Relaxed structures: C2/m CuAl(001) on P63/mmc Pr(0001)

5 cells of CuAl(001) on 10 of Pr(0001), with [110] along [1-100]; the film is strained by +2.5% and −3.1% in the plane and +0.2% along its normal. The learned potential PET-MAD placed the film on the substrate, for up to three pairs of terminations. DFT then relaxed up to 6 Å on each side of the interface, with the rest of the substrate held and the rest of the film rigid, and the same atoms of each slab alone.

The interface (75 Al, 75 Cu and 40 Pr atoms), relaxed in r2SCAN+rVV10:
190
Lattice="0 6.4556 0 -18.6358 0 0 0 0 40.32" pbc="T T F"
Pr -18.631 2.146 7.107
Pr -14.904 2.146 7.107
Pr -11.176 2.146 7.107
Pr -7.449 2.146 7.107
Pr -3.722 2.146 7.107
Pr -16.767 5.374 7.107
Pr -13.04 5.374 7.107
Pr -9.313 5.374 7.107
Pr -5.586 5.374 7.107
Pr -1.859 5.374 7.107
Pr -16.763 3.219 9.893
Pr -13.036 3.219 9.893
Pr -9.308 3.219 9.893
Pr -5.581 3.219 9.893
Pr -1.854 3.219 9.893
Pr -18.626 6.447 9.893
Pr -14.899 6.447 9.893
Pr -11.172 6.447 9.893
Pr -7.445 6.447 9.893
Pr -3.718 6.447 9.893
Pr -7.37 2.418 12.6
Pr -17.216 4.978 12.652
Pr -13.388 5.288 12.75
Pr -3.528 1.9 12.918
Pr -9.355 5.605 13.042
Pr -11.157 2.611 13.081
Pr -2.388 5.22 13.107
Pr -5.903 5.691 13.163
Pr -18.566 1.63 13.322
Pr -14.909 2.178 13.326
Pr -11.914 0.374 15.378
Pr -8.4 1.716 15.537
Pr -15.612 5.743 15.531
Pr -4.702 3.29 15.593
Pr -0.603 4.395 15.592
Pr -1.693 1.021 16.701
Pr -12.789 3.511 16.697
Pr -16.573 2.288 16.822
Pr -9.017 4.805 16.804
Pr -5.333 6.33 16.802
Cu -13.895 0.493 17.789
Cu -2.735 4.379 17.823
Cu -17.629 5.634 17.842
Cu -10.218 1.774 17.852
Cu -6.488 3.072 17.885
Cu -15.224 4.66 18.145
Cu -11.508 5.963 18.094
Cu -7.803 0.804 18.165
Cu -4.032 2.115 18.162
Cu -0.343 3.353 18.19
Al -3.401 0.073 19.275
Al -15.855 0.151 19.337
Al -18.348 1.314 19.263
Al -14.587 2.633 19.255
Al -10.891 3.934 19.255
Al -4.687 4.058 19.331
Al -7.138 5.239 19.281
Al -0.964 5.317 19.342
Al -12.152 1.426 19.357
Al -8.434 2.732 19.372
Al -9.664 0.133 19.718
Al -5.914 1.452 19.742
Al -2.193 2.732 19.742
Al -17.093 4.023 19.733
Al -13.365 5.312 19.7
Cu -1.524 0.624 20.931
Cu -16.431 1.919 20.897
Cu -12.711 3.22 20.906
Cu -8.99 4.512 20.91
Cu -5.25 5.806 20.917
Cu -14.06 0.976 21.025
Cu -10.344 2.267 21.018
Cu -6.607 3.57 21.019
Cu -2.88 4.858 21.024
Cu -17.785 6.136 21.02
Al -3.604 0.671 22.246
Al -18.506 1.951 22.235
Al -14.783 3.244 22.234
Al -11.059 4.536 22.239
Al -7.331 5.829 22.238
Cu -9.649 0.126 22.3
Al -11.968 0.898 22.296
Cu -5.921 1.42 22.305
Al -8.242 2.193 22.285
Cu -2.189 2.708 22.309
Al -4.511 3.479 22.283
Cu -17.099 3.993 22.305
Al -0.782 4.765 22.291
Cu -13.373 5.289 22.297
Al -15.693 6.059 22.287
Cu -1.5 0.571 23.558
Cu -16.408 1.862 23.558
Cu -12.681 3.153 23.558
Cu -8.954 4.445 23.558
Cu -5.227 5.736 23.558
Cu -14.043 0.914 23.654
Cu -10.316 2.206 23.654
Cu -6.588 3.497 23.654
Cu -2.861 4.788 23.654
Cu -17.77 6.079 23.654
Al -9.66 0.176 24.852
Al -5.932 1.467 24.852
Al -2.205 2.759 24.852
Al -17.114 4.05 24.852
Al -13.387 5.341 24.852
Al -3.446 0.166 25.093
Al -18.355 1.457 25.093
Al -14.628 2.748 25.093
Al -10.9 4.039 25.093
Al -7.173 5.33 25.093
Al -15.869 0.155 25.336
Al -12.142 1.446 25.336
Al -8.415 2.737 25.336
Al -4.688 4.028 25.336
Al -0.961 5.319 25.336
Cu -7.756 0.708 26.531
Cu -4.029 1.999 26.531
Cu -0.302 3.29 26.531
Cu -15.211 4.581 26.531
Cu -11.483 5.872 26.531
Cu -1.664 1.051 26.629
Cu -16.572 2.342 26.629
Cu -12.845 3.634 26.629
Cu -9.118 4.925 26.629
Cu -5.391 6.216 26.629
Cu -15.88 0.202 27.904
Al -9.836 0.73 27.875
Al -18.199 0.966 27.932
Cu -12.152 1.493 27.904
Al -6.109 2.021 27.875
Al -14.472 2.257 27.932
Cu -8.425 2.784 27.904
Al -2.381 3.312 27.875
Al -10.745 3.548 27.932
Cu -4.698 4.075 27.904
Al -17.29 4.603 27.875
Al -7.017 4.84 27.932
Cu -0.971 5.366 27.904
Al -13.563 5.894 27.875
Al -3.29 6.131 27.932
Cu -7.736 0.629 29.177
Cu -1.646 1.002 29.248
Cu -4.009 1.92 29.177
Cu -16.555 2.293 29.248
Cu -0.282 3.211 29.177
Cu -12.828 3.584 29.248
Cu -15.191 4.502 29.177
Cu -9.101 4.875 29.248
Cu -11.464 5.794 29.177
Cu -5.373 6.166 29.248
Al -15.909 0.225 30.416
Al -12.181 1.516 30.416
Al -8.454 2.807 30.416
Al -4.727 4.098 30.416
Al -1 5.389 30.416
Al -9.692 0.251 30.69
Al -5.965 1.542 30.69
Al -2.237 2.833 30.69
Al -17.146 4.124 30.69
Al -13.419 5.415 30.69
Al -3.472 0.234 30.937
Al -18.381 1.526 30.937
Al -14.654 2.817 30.937
Al -10.927 4.108 30.937
Al -7.199 5.399 30.937
Cu -13.999 0.755 32.185
Cu -10.272 2.046 32.185
Cu -6.545 3.337 32.185
Cu -2.817 4.628 32.185
Cu -17.726 5.919 32.185
Cu -7.929 1.192 32.282
Cu -4.202 2.483 32.282
Cu -0.475 3.774 32.282
Cu -15.383 5.066 32.282
Cu -11.656 6.357 32.282
Al -16.122 0.925 33.281
Al -12.395 2.216 33.281
Al -8.668 3.507 33.281
Al -4.941 4.799 33.281
Al -1.214 6.09 33.281
Cu -3.514 0.326 33.412
Al -5.816 1.039 33.444
Cu -18.422 1.617 33.412
Al -2.089 2.33 33.444
Cu -14.695 2.908 33.412
Al -16.998 3.621 33.444
Cu -10.968 4.199 33.412
Al -13.271 4.912 33.444
Cu -7.241 5.491 33.412
Al -9.544 6.203 33.444

The strained slab of C2/m CuAl(001) alone (75 Al and 75 Cu atoms), relaxed in r2SCAN+rVV10:
150
Lattice="0 6.4556 0 -18.6358 0 0 0 0 28.8" pbc="T T F"
Cu -13.84 0.537 6.717
Cu -10.112 1.828 6.716
Cu -6.385 3.119 6.716
Cu -2.658 4.41 6.717
Cu -17.567 5.701 6.717
Cu -7.75 0.942 6.798
Cu -4.023 2.233 6.798
Cu -0.296 3.524 6.798
Cu -15.204 4.815 6.798
Cu -11.477 6.107 6.798
Al -3.372 0.145 7.817
Al -18.28 1.437 7.817
Al -14.553 2.728 7.817
Al -10.825 4.019 7.817
Al -7.099 5.31 7.817
Al -15.841 0.315 7.961
Al -12.113 1.607 7.96
Al -8.386 2.896 7.962
Al -4.659 4.188 7.962
Al -0.932 5.479 7.961
Al -9.545 0.061 8.283
Al -5.818 1.352 8.283
Al -2.091 2.643 8.282
Al -17 3.934 8.282
Al -13.272 5.225 8.282
Cu -1.458 0.664 9.599
Cu -13.994 1.016 9.622
Cu -16.366 1.956 9.599
Cu -10.267 2.307 9.623
Cu -12.639 3.247 9.599
Cu -6.54 3.598 9.623
Cu -8.912 4.538 9.599
Cu -2.812 4.889 9.623
Cu -5.185 5.829 9.599
Cu -17.721 6.18 9.623
Al -3.547 0.727 10.85
Al -14.729 3.309 10.85
Al -11.002 4.6 10.85
Cu -9.591 0.193 10.892
Al -11.907 0.95 10.898
Cu -5.864 1.484 10.892
Al -18.456 2.018 10.85
Al -8.18 2.241 10.899
Cu -2.137 2.775 10.892
Al -4.452 3.532 10.898
Cu -17.046 4.066 10.892
Al -0.725 4.823 10.898
Cu -13.318 5.357 10.892
Al -7.275 5.891 10.85
Al -15.634 6.114 10.898
Cu -1.443 0.629 12.168
Cu -16.352 1.921 12.168
Cu -12.625 3.212 12.168
Cu -8.898 4.503 12.168
Cu -5.17 5.794 12.168
Cu -13.986 0.973 12.265
Cu -10.259 2.264 12.265
Cu -6.532 3.555 12.265
Cu -2.805 4.846 12.265
Cu -17.714 6.137 12.265
Al -9.603 0.235 13.462
Al -5.876 1.526 13.462
Al -2.149 2.817 13.462
Al -17.058 4.108 13.462
Al -13.331 5.399 13.462
Al -3.39 0.224 13.704
Al -18.298 1.515 13.704
Al -14.571 2.806 13.704
Al -10.844 4.097 13.704
Al -7.117 5.389 13.704
Al -15.813 0.213 13.947
Al -12.086 1.504 13.947
Al -8.359 2.796 13.947
Al -4.631 4.087 13.947
Al -0.904 5.378 13.947
Cu -7.7 0.766 15.142
Cu -3.973 2.057 15.142
Cu -0.246 3.349 15.142
Cu -15.154 4.64 15.142
Cu -11.427 5.931 15.142
Cu -1.607 1.11 15.24
Cu -16.516 2.401 15.24
Cu -12.789 3.692 15.24
Cu -9.062 4.983 15.24
Cu -5.335 6.274 15.24
Cu -15.823 0.26 16.514
Al -9.78 0.788 16.485
Al -18.143 1.024 16.543
Cu -12.096 1.551 16.514
Al -6.052 2.079 16.485
Al -14.416 2.316 16.543
Cu -8.369 2.842 16.514
Al -2.325 3.37 16.485
Al -10.688 3.607 16.543
Cu -4.642 4.133 16.514
Al -17.234 4.661 16.485
Al -6.961 4.898 16.543
Cu -0.915 5.424 16.514
Al -13.507 5.952 16.485
Al -3.234 6.189 16.543
Cu -7.68 0.687 17.787
Cu -3.953 1.978 17.787
Cu -0.226 3.27 17.787
Cu -15.135 4.561 17.787
Cu -11.407 5.852 17.787
Cu -1.59 1.06 17.858
Cu -16.499 2.351 17.858
Cu -12.772 3.642 17.858
Cu -9.044 4.933 17.858
Cu -5.317 6.225 17.858
Al -15.852 0.283 19.027
Al -12.125 1.574 19.027
Al -8.398 2.865 19.027
Al -4.671 4.157 19.027
Al -0.944 5.448 19.027
Al -9.636 0.309 19.3
Al -5.908 1.6 19.3
Al -2.181 2.892 19.3
Al -17.09 4.183 19.3
Al -13.363 5.474 19.3
Al -3.416 0.293 19.547
Al -18.325 1.584 19.547
Al -14.598 2.875 19.547
Al -10.87 4.166 19.547
Al -7.143 5.457 19.547
Cu -13.943 0.813 20.796
Cu -10.215 2.104 20.796
Cu -6.488 3.395 20.796
Cu -2.761 4.687 20.796
Cu -17.67 5.978 20.796
Cu -7.873 1.25 20.893
Cu -4.146 2.542 20.893
Cu -0.419 3.833 20.893
Cu -15.327 5.124 20.893
Cu -11.6 6.415 20.893
Al -16.066 0.984 21.892
Al -12.339 2.275 21.892
Al -8.612 3.566 21.892
Al -4.885 4.857 21.892
Al -1.157 6.148 21.892
Cu -3.457 0.384 22.022
Cu -18.366 1.675 22.022
Cu -14.639 2.967 22.022
Cu -10.912 4.258 22.022
Cu -7.185 5.549 22.022
Al -5.76 1.097 22.055
Al -2.033 2.388 22.055
Al -16.942 3.68 22.055
Al -13.215 4.971 22.055
Al -9.488 6.262 22.055

The interface (75 Al, 75 Cu and 40 Pr atoms), relaxed in r2SCAN+rVV10:
190
Lattice="0 6.4556 0 -18.6358 0 0 0 0 40.32" pbc="T T F"
Pr -18.631 2.146 7.045
Pr -14.904 2.146 7.045
Pr -11.176 2.146 7.045
Pr -7.449 2.146 7.045
Pr -3.722 2.146 7.045
Pr -16.767 5.374 7.045
Pr -13.04 5.374 7.045
Pr -9.313 5.374 7.045
Pr -5.586 5.374 7.045
Pr -1.859 5.374 7.045
Pr -16.763 3.219 9.831
Pr -13.036 3.219 9.831
Pr -9.308 3.219 9.831
Pr -5.581 3.219 9.831
Pr -1.854 3.219 9.831
Pr -18.626 6.447 9.831
Pr -14.899 6.447 9.831
Pr -11.172 6.447 9.831
Pr -7.445 6.447 9.831
Pr -3.718 6.447 9.831
Pr -9.115 0.962 12.63
Pr -3.902 4.548 12.631
Pr -0.136 4.474 12.696
Pr -12.906 0.656 12.801
Pr -14.967 4.245 12.812
Pr -11.147 4.029 12.934
Pr -5.403 1.426 13.047
Pr -7.678 4.15 12.996
Pr -16.602 0.894 13.109
Pr -1.726 1.217 13.183
Pr -13.711 2.39 15.418
Pr -17.328 3.458 15.46
Pr -10.173 0.825 15.565
Pr -2.459 4.576 15.565
Pr -6.324 5.84 15.564
Pr -18.372 0.434 16.587
Pr -3.504 1.633 16.627
Pr -7.122 2.781 16.572
Pr -10.742 4.271 16.642
Pr -14.516 5.706 16.57
Cu -15.712 2.167 17.83
Cu -0.798 3.441 17.846
Cu -12.013 0.893 17.888
Cu -4.526 4.72 17.878
Cu -8.277 6.05 17.871
Cu -13.344 3.044 18.136
Cu -17.092 4.33 18.131
Cu -5.884 0.426 18.196
Cu -9.62 1.751 18.181
Cu -2.186 5.621 18.171
Al -17.784 2.126 19.242
Al -2.872 3.399 19.24
Al -6.627 4.667 19.195
Cu -16.407 0.004 19.252
Al -14.081 0.839 19.267
Cu -1.479 1.291 19.284
Cu -5.211 2.581 19.292
Cu -8.952 3.881 19.304
Cu -12.68 5.175 19.27
Al -10.348 6.002 19.254
Al -15.016 4.319 19.4
Al -0.106 5.607 19.433
Al -3.816 0.456 19.49
Al -7.547 1.746 19.477
Al -11.288 3.037 19.457
Cu -12.014 0.788 20.637
Cu -15.738 2.085 20.636
Cu -0.824 3.368 20.637
Cu -4.559 4.658 20.621
Cu -8.275 5.946 20.63
Cu -13.368 3.02 20.749
Cu -17.084 4.304 20.744
Cu -5.905 0.421 20.769
Cu -9.635 1.722 20.763
Cu -2.173 5.589 20.769
Al -1.532 1.184 21.878
Al -5.259 2.473 21.883
Al -8.987 3.764 21.888
Al -12.716 5.062 21.877
Al -16.438 6.353 21.866
Al -17.686 2.456 22.15
Al -2.781 3.743 22.149
Al -6.507 5.025 22.144
Al -10.231 6.324 22.149
Al -13.96 1.171 22.156
Al -7.734 1.178 22.42
Al -11.463 2.476 22.418
Al -15.192 3.774 22.413
Al -0.275 5.056 22.418
Al -4.008 6.339 22.421
Cu -18.266 0.63 23.599
Cu -3.358 1.921 23.599
Cu -7.085 3.212 23.599
Cu -10.812 4.503 23.599
Cu -14.539 5.794 23.599
Cu -12.174 0.287 23.696
Cu -15.901 1.578 23.696
Cu -0.992 2.869 23.696
Cu -4.719 4.16 23.696
Cu -8.447 5.451 23.696
Al -1.71 0.608 24.942
Al -5.437 1.899 24.942
Al -9.164 3.19 24.942
Al -12.892 4.482 24.942
Al -16.619 5.773 24.942
Al -10.073 0.372 24.999
Cu -7.754 1.136 24.971
Al -13.8 1.663 24.999
Cu -11.481 2.427 24.971
Al -17.528 2.954 24.999
Cu -15.208 3.719 24.971
Al -2.619 4.245 24.999
Cu -0.3 5.01 24.971
Al -6.346 5.536 24.999
Cu -4.027 6.301 24.971
Cu -18.245 0.694 26.246
Cu -3.336 1.985 26.246
Cu -7.064 3.276 26.246
Cu -10.791 4.567 26.246
Cu -14.518 5.858 26.246
Cu -12.152 0.35 26.342
Cu -15.88 1.642 26.342
Cu -0.971 2.933 26.342
Cu -4.698 4.224 26.342
Cu -8.425 5.515 26.342
Al -7.769 1.088 27.54
Al -11.496 2.38 27.54
Al -15.224 3.671 27.54
Al -0.315 4.962 27.54
Al -4.042 6.253 27.54
Al -1.556 1.099 27.781
Al -5.283 2.39 27.781
Al -9.01 3.681 27.781
Al -12.737 4.972 27.781
Al -16.464 6.263 27.781
Al -13.979 1.11 28.024
Al -17.706 2.401 28.024
Al -2.797 3.692 28.024
Al -6.524 4.983 28.024
Al -10.252 6.274 28.024
Cu -5.87 0.567 29.22
Cu -9.597 1.858 29.22
Cu -13.324 3.149 29.22
Cu -17.051 4.44 29.22
Cu -2.143 5.731 29.22
Cu -18.416 0.197 29.278
Cu -3.507 1.488 29.278
Cu -7.234 2.779 29.278
Cu -10.961 4.071 29.278
Cu -14.688 5.362 29.278
Cu -14.002 1.05 30.525
Cu -17.729 2.341 30.525
Cu -2.82 3.633 30.525
Cu -6.547 4.924 30.525
Cu -10.274 6.215 30.525
Al -16.316 0.298 30.607
Al -7.956 0.52 30.574
Al -1.407 1.589 30.607
Al -11.683 1.811 30.574
Al -5.135 2.88 30.607
Al -15.41 3.102 30.574
Al -8.862 4.171 30.607
Al -0.501 4.393 30.574
Al -12.589 5.462 30.607
Al -4.228 5.684 30.574
Cu -18.407 0.239 31.918
Cu -5.858 0.605 31.866
Cu -3.498 1.53 31.918
Cu -9.585 1.896 31.866
Cu -7.225 2.821 31.918
Cu -13.313 3.188 31.866
Cu -10.952 4.112 31.918
Cu -17.04 4.479 31.866
Cu -14.679 5.404 31.918
Cu -2.131 5.77 31.866
Al -14.006 1.075 33.066
Al -17.733 2.366 33.066
Al -2.825 3.657 33.066
Al -6.552 4.948 33.066
Al -10.279 6.239 33.066
Al -7.81 0.989 33.517
Al -1.564 1.117 33.527
Al -11.537 2.28 33.517
Al -5.291 2.408 33.527
Al -15.264 3.571 33.517
Al -9.018 3.699 33.527
Al -0.356 4.862 33.517
Al -12.745 4.99 33.527
Al -4.083 6.153 33.517
Al -16.472 6.281 33.527

The strained slab of C2/m CuAl(001) alone (75 Al and 75 Cu atoms), relaxed in r2SCAN+rVV10:
150
Lattice="0 6.4556 0 -18.6358 0 0 0 0 28.8" pbc="T T F"
Cu -5.427 0.187 6.712
Cu -11.452 0.805 6.674
Cu -9.155 1.478 6.712
Cu -15.179 2.097 6.674
Cu -12.882 2.769 6.712
Cu -0.27 3.388 6.674
Cu -16.609 4.061 6.712
Cu -3.997 4.679 6.674
Cu -1.7 5.352 6.712
Cu -7.724 5.97 6.674
Al -3.297 0.382 7.803
Al -13.593 0.575 7.752
Al -7.024 1.673 7.803
Al -17.32 1.867 7.752
Al -10.752 2.964 7.803
Al -2.412 3.158 7.752
Al -14.479 4.255 7.802
Al -6.139 4.449 7.752
Al -18.206 5.546 7.803
Al -9.866 5.74 7.752
Cu -0.988 1.135 7.931
Cu -4.715 2.427 7.931
Cu -8.442 3.718 7.931
Cu -12.169 5.009 7.931
Cu -15.896 6.3 7.931
Cu -11.496 0.663 9.206
Cu -15.223 1.954 9.206
Cu -0.315 3.245 9.207
Cu -4.042 4.536 9.207
Cu -7.769 5.828 9.207
Cu -5.383 0.342 9.27
Cu -9.11 1.633 9.271
Cu -12.837 2.925 9.271
Cu -16.564 4.216 9.27
Cu -1.656 5.507 9.271
Al -1.018 1.068 10.465
Al -4.745 2.36 10.465
Al -8.472 3.651 10.465
Al -12.199 4.942 10.465
Al -15.926 6.233 10.465
Al -13.441 1.064 10.665
Al -17.168 2.355 10.665
Al -2.26 3.646 10.665
Al -5.987 4.937 10.665
Al -9.714 6.229 10.665
Al -7.215 1.102 10.908
Al -10.942 2.393 10.908
Al -14.669 3.684 10.908
Al -18.396 4.976 10.909
Al -3.488 6.267 10.909
Cu -17.749 0.536 12.134
Cu -2.84 1.827 12.134
Cu -6.567 3.118 12.134
Cu -10.295 4.409 12.134
Cu -14.022 5.7 12.134
Cu -11.656 0.192 12.232
Cu -15.383 1.484 12.232
Cu -0.475 2.775 12.232
Cu -4.202 4.066 12.232
Cu -7.929 5.357 12.232
Al -9.556 0.278 13.535
Al -1.193 0.514 13.477
Cu -7.237 1.042 13.507
Al -13.283 1.569 13.535
Al -4.92 1.805 13.477
Cu -10.964 2.333 13.507
Al -17.01 2.86 13.535
Al -8.647 3.096 13.477
Cu -14.691 3.624 13.507
Al -2.102 4.151 13.535
Al -12.374 4.388 13.477
Cu -18.418 4.915 13.507
Al -5.829 5.442 13.535
Al -16.101 5.679 13.477
Cu -3.51 6.207 13.507
Cu -17.728 0.6 14.782
Cu -2.819 1.891 14.782
Cu -6.546 3.182 14.782
Cu -10.273 4.473 14.782
Cu -14.001 5.764 14.782
Cu -11.635 0.256 14.878
Cu -15.362 1.547 14.878
Cu -0.454 2.839 14.878
Cu -4.181 4.13 14.878
Cu -7.908 5.421 14.878
Al -7.252 0.994 16.076
Al -10.979 2.285 16.076
Al -14.706 3.577 16.076
Al -18.433 4.868 16.076
Al -3.525 6.159 16.076
Al -1.038 1.005 16.317
Al -4.766 2.296 16.317
Al -8.493 3.587 16.317
Al -12.22 4.878 16.317
Al -15.947 6.169 16.317
Al -13.461 1.016 16.56
Al -17.189 2.307 16.56
Al -2.28 3.598 16.56
Al -6.007 4.889 16.56
Al -9.734 6.18 16.56
Cu -17.898 0.103 17.813
Cu -5.352 0.472 17.756
Cu -2.99 1.394 17.813
Cu -9.079 1.764 17.756
Cu -6.717 2.685 17.813
Cu -12.807 3.055 17.756
Cu -10.444 3.976 17.813
Cu -16.534 4.346 17.756
Cu -14.171 5.268 17.813
Cu -1.625 5.637 17.756
Al -15.799 0.204 19.142
Al -7.438 0.426 19.109
Cu -13.484 0.956 19.061
Al -0.89 1.495 19.142
Al -11.165 1.717 19.109
Cu -17.212 2.247 19.061
Al -4.617 2.786 19.142
Al -14.893 3.008 19.109
Cu -2.303 3.538 19.061
Al -8.344 4.077 19.142
Al -18.62 4.299 19.109
Cu -6.03 4.83 19.061
Al -12.071 5.368 19.142
Al -3.711 5.59 19.109
Cu -9.757 6.121 19.061
Cu -5.341 0.511 20.402
Cu -9.068 1.802 20.402
Cu -12.795 3.093 20.402
Cu -16.523 4.385 20.402
Cu -1.614 5.676 20.402
Cu -17.889 0.145 20.453
Cu -2.981 1.436 20.453
Cu -6.708 2.727 20.453
Cu -10.435 4.018 20.453
Cu -14.162 5.309 20.453
Al -13.489 0.981 21.602
Al -17.216 2.272 21.602
Al -2.307 3.563 21.602
Al -6.035 4.854 21.602
Al -9.762 6.145 21.602
Al -7.293 0.895 22.053
Al -1.046 1.023 22.063
Al -11.02 2.186 22.053
Al -4.774 2.314 22.063
Al -14.747 3.477 22.053
Al -8.501 3.605 22.063
Al -18.474 4.768 22.053
Al -12.228 4.896 22.063
Al -3.566 6.059 22.053
Al -15.955 6.187 22.063

The interface (75 Al, 75 Cu and 40 Pr atoms), relaxed in r2SCAN+rVV10:
190
Lattice="0 6.4556 0 -18.6358 0 0 0 0 40.32" pbc="T T F"
Pr -18.631 2.146 6.896
Pr -14.904 2.146 6.896
Pr -11.176 2.146 6.896
Pr -7.449 2.146 6.896
Pr -3.722 2.146 6.896
Pr -16.767 5.374 6.896
Pr -13.04 5.374 6.896
Pr -9.313 5.374 6.896
Pr -5.586 5.374 6.896
Pr -1.859 5.374 6.896
Pr -16.763 3.219 9.682
Pr -13.036 3.219 9.682
Pr -9.308 3.219 9.682
Pr -5.581 3.219 9.682
Pr -1.854 3.219 9.682
Pr -18.626 6.447 9.682
Pr -14.899 6.447 9.682
Pr -11.172 6.447 9.682
Pr -7.445 6.447 9.682
Pr -3.718 6.447 9.682
Pr -1.831 1.132 12.621
Pr -14.969 4.395 12.589
Pr -0.07 4.469 12.6
Pr -16.85 1.123 12.663
Pr -9.348 1.076 12.687
Pr -11.229 4.314 12.722
Pr -13.122 1.119 12.753
Pr -5.572 1.144 12.803
Pr -7.514 4.221 12.819
Pr -3.963 4.31 12.797
Pr -1.811 3.6 15.423
Pr -16.816 3.246 15.462
Pr -3.229 0.162 15.662
Pr -13.429 3.583 15.724
Pr -11.219 6.444 15.676
Pr -7.466 6.381 15.654
Pr -9.632 3.083 15.826
Pr -15.122 0.048 15.877
Pr -18.62 0.529 16.036
Pr -5.681 3.103 16.603
Al -4.818 0.26 18.118
Al -2.033 2.245 18.083
Cu -18.276 3.203 18.125
Al -15.747 4.118 18.125
Cu -3.411 4.452 18.137
Al -8.354 1.496 18.191
Cu -14.374 1.944 18.241
Al -12.031 2.648 18.184
Al -9.312 5.089 18.171
Al -1.123 5.112 18.195
Al -13.049 6.228 18.21
Al -16.715 1.34 18.327
Cu -10.656 0.673 18.424
Cu -7.05 5.849 18.456
Cu -17.538 5.395 19.247
Cu -2.645 0.141 19.386
Al -5.404 4.409 19.419
Cu -0.267 1.085 19.464
Cu -10.026 2.815 19.484
Cu -7.717 3.685 19.534
Cu -13.726 4.044 19.465
Cu -11.375 4.991 19.539
Cu -15.143 6.288 19.512
Cu -6.359 1.543 19.572
Cu -4.004 2.361 19.568
Al -18.251 3.148 20.663
Al -3.12 4.357 20.743
Al -14.527 1.852 20.754
Al -10.797 0.546 20.851
Al -15.772 4.45 20.947
Al -7.202 5.734 20.893
Al -4.575 0.445 20.958
Al -8.327 1.854 21.033
Al -12.003 3.131 20.996
Al -0.801 5.741 20.977
Al -16.993 0.554 21.223
Al -2.063 1.802 21.214
Al -13.277 5.739 21.244
Al -9.559 4.442 21.289
Al -5.763 2.93 21.486
Cu -16.354 2.605 22.443
Cu -5.161 5.104 22.42
Cu -8.916 0.024 22.52
Cu -12.624 1.307 22.479
Cu -13.971 3.549 22.528
Cu -1.405 3.869 22.458
Cu -17.691 4.817 22.547
Cu -6.52 0.874 22.617
Cu -10.248 2.257 22.594
Cu -2.795 6.095 22.564
Cu -17.013 0.507 23.85
Al -14.696 1.271 23.821
Cu -2.104 1.799 23.85
Al -18.423 2.562 23.821
Cu -5.831 3.09 23.85
Al -3.514 3.853 23.821
Cu -9.558 4.381 23.85
Al -7.242 5.144 23.821
Cu -13.286 5.672 23.85
Al -10.969 6.435 23.821
Al -4.423 1.034 23.879
Al -8.15 2.325 23.879
Al -11.878 3.616 23.879
Al -15.605 4.907 23.879
Al -0.696 6.198 23.879
Cu -8.868 0.065 25.125
Cu -12.595 1.356 25.125
Cu -16.322 2.647 25.125
Cu -1.414 3.938 25.125
Cu -5.141 5.229 25.125
Cu -6.502 1.013 25.221
Cu -10.229 2.304 25.221
Cu -13.957 3.595 25.221
Cu -17.684 4.886 25.221
Cu -2.775 6.177 25.221
Al -17.028 0.46 26.419
Al -2.119 1.751 26.419
Al -5.846 3.042 26.419
Al -9.574 4.333 26.419
Al -13.301 5.624 26.419
Al -10.814 0.47 26.66
Al -14.541 1.761 26.66
Al -18.269 3.052 26.66
Al -3.36 4.343 26.66
Al -7.087 5.635 26.66
Al -4.602 0.481 26.903
Al -8.329 1.772 26.903
Al -12.056 3.063 26.903
Al -15.783 4.354 26.903
Al -0.875 5.645 26.903
Cu -0.216 1.219 28.099
Cu -3.943 2.51 28.099
Cu -7.67 3.801 28.099
Cu -11.397 5.092 28.099
Cu -15.125 6.383 28.099
Cu -12.759 0.876 28.197
Cu -16.486 2.167 28.197
Cu -1.578 3.458 28.197
Cu -5.305 4.749 28.197
Cu -9.032 6.04 28.197
Al -2.302 1.187 29.436
Al -6.029 2.478 29.436
Al -9.756 3.769 29.436
Al -13.483 5.06 29.436
Al -17.21 6.352 29.436
Cu -4.615 0.442 29.452
Al -10.652 0.989 29.501
Cu -8.342 1.734 29.452
Al -14.38 2.28 29.501
Cu -12.069 3.025 29.452
Al -18.107 3.571 29.501
Cu -15.797 4.316 29.452
Al -3.198 4.862 29.501
Cu -0.888 5.607 29.452
Al -6.925 6.153 29.501
Cu -0.203 1.288 30.71
Cu -3.93 2.579 30.71
Cu -7.657 3.87 30.71
Cu -11.384 5.161 30.71
Cu -15.111 6.452 30.71
Cu -12.747 0.916 30.752
Cu -16.475 2.207 30.752
Cu -1.566 3.498 30.752
Cu -5.293 4.789 30.752
Cu -9.02 6.08 30.752
Al -4.655 0.346 32.008
Al -8.383 1.638 32.008
Al -12.11 2.929 32.008
Al -15.837 4.22 32.008
Al -0.928 5.511 32.008
Al -17.014 0.532 32.349
Al -2.105 1.823 32.349
Al -5.832 3.114 32.349
Al -9.559 4.405 32.349
Al -13.287 5.696 32.349
Al -10.837 0.397 32.506
Al -14.564 1.688 32.506
Al -18.291 2.979 32.506
Al -3.383 4.27 32.506
Al -7.11 5.561 32.506
Cu -6.467 1.174 33.532
Cu -10.194 2.465 33.532
Cu -13.922 3.756 33.532
Cu -17.649 5.047 33.532
Cu -2.74 6.338 33.532
Cu -0.364 0.801 33.613
Cu -4.091 2.092 33.613
Cu -7.818 3.383 33.613
Cu -11.545 4.674 33.613
Cu -15.272 5.965 33.613
